Relaxed structures: P3121 BeF2(10-10) on P2/c NiWO4(010)

2 cells of BeF2(10-10) on 1 of NiWO4(010), with [0001] along [001]; the film is strained by −1.2% and −4.0% in the plane and +2.0% along its normal. The learned potential PET-MAD placed the film on the substrate, for up to three pairs of terminations. DFT then relaxed up to 6 Å on each side of the interface, with the rest of the substrate held and the rest of the film rigid, and the same atoms of each slab alone.

The interface (30 Be, 60 F, 16 Ni, 64 O and 16 W atoms), relaxed in r2SCAN+rVV10:
186
Lattice="4.89 0 0 -0.0401 9.1138 0 0 0 56" pbc="T T F"
O 4.546 1.177 6.875
O 2.77 3.378 6.873
O 4.526 5.735 6.874
O 2.751 7.935 6.873
Ni 1.202 4.556 7.377
Ni 1.182 9.112 7.377
W 3.656 2.277 7.954
W 3.636 6.834 7.954
O 2.158 1.258 8.478
O 0.262 3.3 8.479
O 2.138 5.814 8.479
O 0.242 7.858 8.479
O 4.588 1.259 9.662
O 2.721 3.3 9.658
O 4.567 5.817 9.663
O 2.701 7.857 9.659
W 1.211 2.278 10.129
W 1.191 6.835 10.129
Ni 3.646 4.554 10.977
Ni 3.626 9.111 10.977
O 1.974 1.113 11.245
O 0.451 3.445 11.245
O 1.954 5.67 11.244
O 0.43 8.002 11.245
O 4.423 1.094 12.661
O 2.892 3.463 12.661
O 4.403 5.651 12.661
O 2.871 8.02 12.661
Ni 1.222 0 12.863
Ni 1.202 4.557 12.863
W 3.657 2.278 13.785
W 3.637 6.835 13.785
O 2.094 1.265 14.187
O 0.332 3.292 14.187
O 2.073 5.822 14.187
O 0.311 7.849 14.187
O 4.538 1.265 15.408
O 2.776 3.292 15.408
O 4.518 5.822 15.408
O 2.756 7.849 15.408
W 1.212 2.278 15.81
W 1.192 6.835 15.81
Ni 3.667 0 16.732
Ni 3.647 4.557 16.732
O 1.978 1.094 16.935
O 0.447 3.463 16.935
O 1.958 5.651 16.935
O 0.427 8.02 16.935
O 4.423 1.094 18.294
O 2.892 3.463 18.294
O 4.403 5.651 18.294
O 2.871 8.02 18.294
Ni 1.222 0 18.497
Ni 1.202 4.557 18.497
W 3.657 2.278 19.419
W 3.637 6.835 19.419
O 2.094 1.265 19.821
O 0.332 3.292 19.821
O 2.073 5.822 19.821
O 0.311 7.849 19.821
O 4.538 1.265 21.042
O 2.776 3.292 21.042
O 4.518 5.822 21.042
O 2.756 7.849 21.042
W 1.212 2.278 21.444
W 1.192 6.835 21.444
Ni 3.667 0 22.366
Ni 3.647 4.557 22.366
O 1.978 1.094 22.568
O 0.447 3.463 22.568
O 1.958 5.651 22.568
O 0.427 8.02 22.568
O 4.421 1.11 23.95
O 2.892 3.468 23.961
O 4.401 5.667 23.95
O 2.872 8.025 23.961
Ni 1.23 0.021 24.16
Ni 1.21 4.578 24.16
W 3.668 2.287 25.081
W 3.647 6.844 25.081
O 2.116 1.295 25.53
O 0.329 3.317 25.476
O 2.096 5.852 25.53
O 0.308 7.874 25.476
O 4.565 1.305 26.721
O 2.764 3.365 26.724
O 4.545 5.862 26.721
O 2.744 7.922 26.724
W 1.21 2.382 27.161
W 1.19 6.939 27.161
Ni 3.666 0.079 27.977
Ni 3.646 4.635 27.977
O 0.359 3.525 28.17
O 0.339 8.082 28.17
O 2.002 1.301 28.404
O 1.982 5.858 28.404
F 3.06 4.207 29.799
F 3.04 8.764 29.8
Be 2.066 0.786 29.988
Be 2.046 5.343 29.987
F 0.721 0.291 30.534
F 0.701 4.847 30.533
F 2.556 1.874 30.971
F 2.537 6.431 30.97
F 4.785 2.747 31.718
F 4.765 7.304 31.717
Be 0.264 4.229 31.884
Be 0.244 8.787 31.885
Be 3.556 1.914 32.154
Be 3.537 6.471 32.153
F 3.987 0.466 32.447
F 3.968 5.023 32.447
F 1.396 4.352 32.925
F 1.377 8.908 32.925
F 2.988 2.503 33.456
F 2.969 7.06 33.455
Be 1.898 3.419 34.043
Be 1.879 7.976 34.043
F 0.768 2.502 34.563
F 0.749 7.059 34.563
F 2.423 4.265 35.218
F 2.403 8.822 35.218
F 4.739 0.479 35.728
F 4.719 5.036 35.728
Be 0.314 1.927 35.915
Be 0.294 6.484 35.915
Be 3.546 4.202 36.275
Be 3.526 8.759 36.275
F 4.022 2.755 36.458
F 4.002 7.311 36.458
F 1.44 1.993 36.97
F 1.42 6.55 36.97
F 3.084 0.2 37.624
F 3.064 4.757 37.624
Be 1.942 1.108 38.127
Be 1.922 5.665 38.127
F 0.81 0.189 38.633
F 0.79 4.746 38.633
F 2.433 1.986 39.291
F 2.413 6.543 39.291
F 4.729 2.758 39.802
F 4.708 7.315 39.802
Be 0.304 4.206 39.988
Be 0.284 8.763 39.988
Be 3.556 1.923 40.348
Be 3.536 6.48 40.348
F 4.032 0.476 40.531
F 4.012 5.033 40.531
F 1.43 4.272 41.044
F 1.41 8.829 41.044
F 3.074 2.478 41.698
F 3.054 7.035 41.698
Be 1.932 3.387 42.2
Be 1.912 7.943 42.2
F 0.8 2.467 42.707
F 0.78 7.024 42.707
F 2.423 4.265 43.365
F 2.403 8.822 43.365
F 4.739 0.479 43.875
F 4.719 5.036 43.875
Be 0.338 1.926 44.065
Be 0.318 6.483 44.065
Be 3.54 4.191 44.423
Be 3.52 8.748 44.423
F 4.053 2.755 44.624
F 4.033 7.312 44.624
F 1.5 2.03 45.084
F 1.48 6.587 45.084
F 2.996 0.13 45.768
F 2.976 4.687 45.768
Be 1.984 1.175 46.276
Be 1.964 5.732 46.276
F 0.734 0.589 46.93
F 0.713 5.146 46.93
F 2.719 2.04 47.341
F 2.699 6.597 47.341
F 4.704 3.257 48.208
F 4.684 7.814 48.208
Be 3.845 2.077 48.304
Be 3.825 6.634 48.304
Be 0.647 0.011 48.42
Be 0.627 4.568 48.42
F 1.927 4.413 49.029
F 1.907 8.97 49.029
F 4.457 0.984 49.09
F 4.437 5.541 49.09

The strained slab of P3121 BeF2(10-10) alone (30 Be and 60 F atoms), relaxed in r2SCAN+rVV10:
90
Lattice="4.89 0 0 -0.0401 9.1138 0 0 0 33.6" pbc="T T F"
F 2.805 0.837 6.781
F 3.208 4.92 7.243
Be 2.026 1.106 7.901
Be 2.202 5.46 8.047
F 0.886 0.257 8.428
F 0.921 4.777 8.447
F 2.444 6.677 8.948
F 2.415 2.127 8.975
F 4.752 2.804 9.594
F 4.767 7.369 9.611
Be 0.287 4.269 9.75
Be 0.279 8.843 9.757
Be 3.522 2.007 10.048
Be 3.532 6.578 10.052
F 3.942 0.525 10.162
F 3.932 5.09 10.173
F 1.326 4.372 10.901
F 1.318 8.949 10.9
F 3.014 2.541 11.399
F 2.995 7.107 11.392
Be 1.888 3.428 11.984
Be 1.869 7.991 11.981
F 0.782 2.483 12.505
F 0.763 7.046 12.503
F 2.43 4.26 13.163
F 2.41 8.817 13.163
F 4.745 0.475 13.673
F 4.725 5.032 13.673
Be 0.321 1.923 13.859
Be 0.301 6.48 13.859
Be 3.552 4.197 14.219
Be 3.532 8.754 14.219
F 4.028 2.75 14.402
F 4.008 7.307 14.402
F 1.447 1.989 14.915
F 1.427 6.546 14.915
F 3.091 0.196 15.569
F 3.071 4.753 15.569
Be 1.949 1.104 16.071
Be 1.929 5.661 16.071
F 0.816 0.184 16.578
F 0.796 4.741 16.578
F 2.44 1.982 17.236
F 2.42 6.539 17.236
F 4.735 2.753 17.746
F 4.715 7.31 17.746
Be 0.311 4.202 17.933
Be 0.291 8.758 17.933
Be 3.562 1.919 18.293
Be 3.542 6.476 18.293
F 4.038 0.472 18.476
F 4.018 5.029 18.476
F 1.437 4.267 18.989
F 1.417 8.824 18.989
F 3.081 2.474 19.642
F 3.061 7.031 19.642
Be 1.939 3.382 20.145
Be 1.919 7.939 20.145
F 0.806 2.463 20.651
F 0.786 7.02 20.651
F 2.43 4.26 21.31
F 2.41 8.817 21.31
F 4.745 0.475 21.82
F 4.725 5.032 21.82
Be 0.345 1.922 22.009
Be 0.325 6.479 22.009
Be 3.547 4.187 22.368
Be 3.527 8.744 22.368
F 4.059 2.751 22.569
F 4.039 7.308 22.569
F 1.507 2.026 23.028
F 1.486 6.583 23.028
F 3.003 0.126 23.713
F 2.983 4.683 23.713
Be 1.991 1.17 24.22
Be 1.971 5.727 24.22
F 0.74 0.585 24.875
F 0.72 5.141 24.875
F 2.726 2.036 25.286
F 2.706 6.593 25.286
Be 3.852 2.073 26.248
F 4.711 3.253 26.153
Be 3.832 6.63 26.248
F 4.691 7.81 26.153
Be 0.654 0.007 26.364
Be 0.634 4.564 26.364
F 4.464 0.98 27.035
F 1.934 4.409 26.973
F 4.444 5.537 27.035
F 1.914 8.966 26.973

The interface (30 Be, 60 F, 16 Ni, 64 O and 16 W atoms), relaxed in r2SCAN+rVV10:
186
Lattice="4.89 0 0 -0.0401 9.1138 0 0 0 56" pbc="T T F"
O 4.546 1.177 6.642
O 2.77 3.378 6.639
O 4.526 5.735 6.64
O 2.751 7.935 6.639
Ni 1.202 4.556 7.144
Ni 1.182 9.112 7.144
W 3.656 2.277 7.721
W 3.636 6.834 7.721
O 2.158 1.258 8.244
O 0.262 3.3 8.245
O 2.138 5.814 8.245
O 0.242 7.858 8.245
O 4.588 1.259 9.428
O 2.721 3.3 9.424
O 4.567 5.817 9.429
O 2.701 7.857 9.425
W 1.211 2.278 9.895
W 1.191 6.835 9.895
Ni 3.646 4.554 10.743
Ni 3.626 9.111 10.743
O 1.974 1.113 11.011
O 0.451 3.445 11.011
O 1.954 5.67 11.01
O 0.43 8.002 11.012
O 4.423 1.094 12.427
O 2.892 3.463 12.427
O 4.403 5.651 12.427
O 2.871 8.02 12.427
Ni 1.222 0 12.629
Ni 1.202 4.557 12.629
W 3.657 2.278 13.552
W 3.637 6.835 13.552
O 2.094 1.265 13.953
O 0.332 3.292 13.953
O 2.073 5.822 13.953
O 0.311 7.849 13.953
O 4.538 1.265 15.175
O 2.776 3.292 15.175
O 4.518 5.822 15.175
O 2.756 7.849 15.175
W 1.212 2.278 15.576
W 1.192 6.835 15.576
Ni 3.667 0 16.499
Ni 3.647 4.557 16.499
O 1.978 1.094 16.701
O 0.447 3.463 16.701
O 1.958 5.651 16.701
O 0.427 8.02 16.701
O 4.423 1.094 18.06
O 2.892 3.463 18.06
O 4.403 5.651 18.06
O 2.871 8.02 18.06
Ni 1.222 0 18.263
Ni 1.202 4.557 18.263
W 3.657 2.278 19.185
W 3.637 6.835 19.185
O 2.094 1.265 19.587
O 0.332 3.292 19.587
O 2.073 5.822 19.587
O 0.311 7.849 19.587
O 4.538 1.265 20.808
O 2.776 3.292 20.808
O 4.518 5.822 20.808
O 2.756 7.849 20.808
W 1.212 2.278 21.21
W 1.192 6.835 21.21
Ni 3.667 0 22.132
Ni 3.647 4.557 22.132
O 1.978 1.094 22.335
O 0.447 3.463 22.335
O 1.958 5.651 22.335
O 0.427 8.02 22.335
O 4.418 1.093 23.731
O 2.89 3.456 23.736
O 4.398 5.65 23.731
O 2.87 8.013 23.736
Ni 1.238 0.025 23.933
Ni 1.218 4.582 23.933
W 3.693 2.299 24.858
W 3.673 6.856 24.858
O 0.35 3.294 25.21
O 0.33 7.851 25.21
O 2.127 1.281 25.337
O 2.107 5.837 25.338
O 4.574 1.314 26.519
O 2.803 3.343 26.503
O 4.554 5.871 26.519
O 2.783 7.899 26.503
W 1.258 2.334 26.944
W 1.238 6.891 26.944
Ni 3.66 0.084 27.767
O 0.419 3.585 27.808
Ni 3.64 4.641 27.768
O 0.399 8.142 27.808
O 1.985 1.341 28.318
O 1.965 5.898 28.318
F 3.4 3.784 29.492
F 3.38 8.341 29.492
Be 1.509 1.223 29.95
Be 1.489 5.78 29.95
F 0.943 4.377 30.163
F 0.923 8.934 30.163
F 0.254 2.099 30.282
F 0.234 6.655 30.282
Be 4.576 3.539 30.465
Be 4.556 8.095 30.464
F 2.615 1.424 31.017
F 2.595 5.981 31.017
F 4.058 4 31.853
F 4.038 8.556 31.852
Be 3.027 0.527 32.242
Be 3.007 5.084 32.243
F 1.786 4.321 32.789
F 1.766 8.878 32.789
F 3.573 1.445 33.357
F 3.553 6.002 33.358
F 0.952 2.246 33.95
F 0.932 6.803 33.95
Be 1.363 3.714 34.137
Be 1.343 8.271 34.137
Be 4.648 1.414 34.471
Be 4.628 5.971 34.471
F 0.184 4.52 34.712
F 0.164 9.077 34.712
F 2.513 3.795 35.154
F 2.493 8.351 35.154
F 4.157 2.001 35.807
F 4.138 6.558 35.807
Be 3.015 2.909 36.31
Be 2.995 7.466 36.31
F 1.883 1.99 36.816
F 1.863 6.547 36.816
F 3.506 3.787 37.475
F 3.487 8.344 37.475
F 0.932 0.002 37.985
F 0.912 4.559 37.985
Be 1.397 1.45 38.172
Be 1.377 6.007 38.172
Be 4.629 3.724 38.532
Be 4.609 8.281 38.532
F 0.215 2.277 38.715
F 0.195 6.834 38.715
F 2.524 1.516 39.227
F 2.503 6.073 39.227
F 4.148 4.28 39.881
F 4.127 8.836 39.881
Be 3.025 0.631 40.384
Be 3.005 5.188 40.384
F 1.873 4.268 40.89
F 1.853 8.825 40.89
F 3.517 1.509 41.548
F 3.497 6.066 41.548
F 0.922 2.281 42.059
F 0.902 6.837 42.059
Be 1.387 3.729 42.245
Be 1.367 8.286 42.245
Be 4.639 1.446 42.605
Be 4.619 6.003 42.605
F 0.205 4.556 42.788
F 0.185 9.113 42.788
F 2.513 3.795 43.301
F 2.493 8.351 43.301
F 4.155 2 43.958
F 4.135 6.557 43.958
Be 3.05 2.949 44.47
Be 3.03 7.506 44.47
F 1.918 2.07 45.062
F 1.898 6.627 45.062
F 3.604 3.889 45.564
F 3.584 8.446 45.564
F 1.009 0.059 46.303
F 0.989 4.616 46.303
Be 1.407 1.545 46.411
Be 1.387 6.102 46.411
Be 4.638 3.79 46.712
Be 4.618 8.347 46.712
F 0.184 2.334 46.886
F 0.164 6.891 46.886
F 2.522 1.635 47.487
F 2.502 6.192 47.487
F 4.004 4.285 48.027
F 3.984 8.842 48.027
Be 2.775 0.462 48.433
Be 2.755 5.019 48.433
F 1.811 0.008 49.34
F 1.791 4.564 49.34

The strained slab of P3121 BeF2(10-10) alone (30 Be and 60 F atoms), relaxed in r2SCAN+rVV10:
90
Lattice="4.89 0 0 -0.0401 9.1138 0 0 0 33.6" pbc="T T F"
F 3.59 0.201 6.715
F 1.061 1.167 6.953
F 3.188 3.177 7.074
F 4.73 5.491 7.203
Be 4.82 0.19 7.464
F 0.665 7.866 7.517
Be 1.91 2.281 7.587
F 0.814 3.385 7.817
Be 4.317 4 7.751
Be 0.847 6.45 7.766
F 2.001 6.04 8.644
F 4.442 0.368 9.046
F 2.338 1.777 8.967
F 3.862 4.376 9.188
Be 3.14 0.768 9.78
Be 2.765 5.247 9.816
F 2.162 8.707 10.273
F 1.712 4.338 10.405
F 3.46 6.104 10.916
F 3.502 1.547 11.071
F 0.899 6.829 11.447
F 0.938 2.285 11.549
Be 1.468 8.276 11.591
Be 1.337 3.734 11.758
Be 4.589 6.02 12.017
Be 4.657 1.436 12.052
F 0.245 9.101 12.071
F 0.144 4.568 12.275
F 2.515 3.791 12.747
F 2.495 8.348 12.747
F 4.16 1.998 13.4
F 4.139 6.555 13.4
Be 3.017 2.906 13.903
Be 2.997 7.463 13.903
F 1.885 1.986 14.409
F 1.865 6.543 14.409
F 3.509 3.784 15.068
F 3.489 8.341 15.068
F 0.914 4.556 15.578
F 0.894 9.113 15.578
Be 1.399 1.447 15.765
Be 1.379 6.004 15.765
Be 4.631 3.721 16.125
Be 4.611 8.278 16.125
F 0.217 2.274 16.308
F 0.197 6.831 16.308
F 2.526 1.513 16.82
F 2.505 6.07 16.82
F 4.15 4.276 17.474
F 4.129 8.833 17.474
Be 3.027 0.627 17.977
Be 3.007 5.184 17.977
F 1.875 4.265 18.483
F 1.855 8.822 18.483
F 3.519 1.506 19.142
F 3.498 6.062 19.142
F 0.924 2.277 19.652
F 0.904 6.834 19.652
Be 1.389 3.725 19.838
Be 1.369 8.282 19.838
Be 4.641 1.443 20.198
Be 4.621 6 20.198
F 0.207 4.552 20.381
F 0.187 9.109 20.381
F 2.515 3.791 20.894
F 2.495 8.348 20.894
F 4.157 1.996 21.552
F 4.137 6.553 21.552
Be 3.052 2.946 22.063
Be 3.032 7.503 22.063
F 1.92 2.067 22.655
F 1.9 6.624 22.655
F 3.606 3.886 23.157
F 3.586 8.442 23.157
F 1.011 0.055 23.896
F 0.991 4.612 23.896
Be 1.409 1.542 24.004
Be 1.389 6.098 24.004
Be 4.64 3.787 24.305
Be 4.62 8.344 24.305
F 0.186 2.33 24.478
F 0.166 6.887 24.478
F 2.524 1.631 25.081
F 2.504 6.188 25.081
F 4.006 4.282 25.62
F 3.986 8.839 25.62
Be 2.777 0.459 26.026
Be 2.757 5.016 26.026
F 1.813 0.004 26.933
F 1.793 4.561 26.933
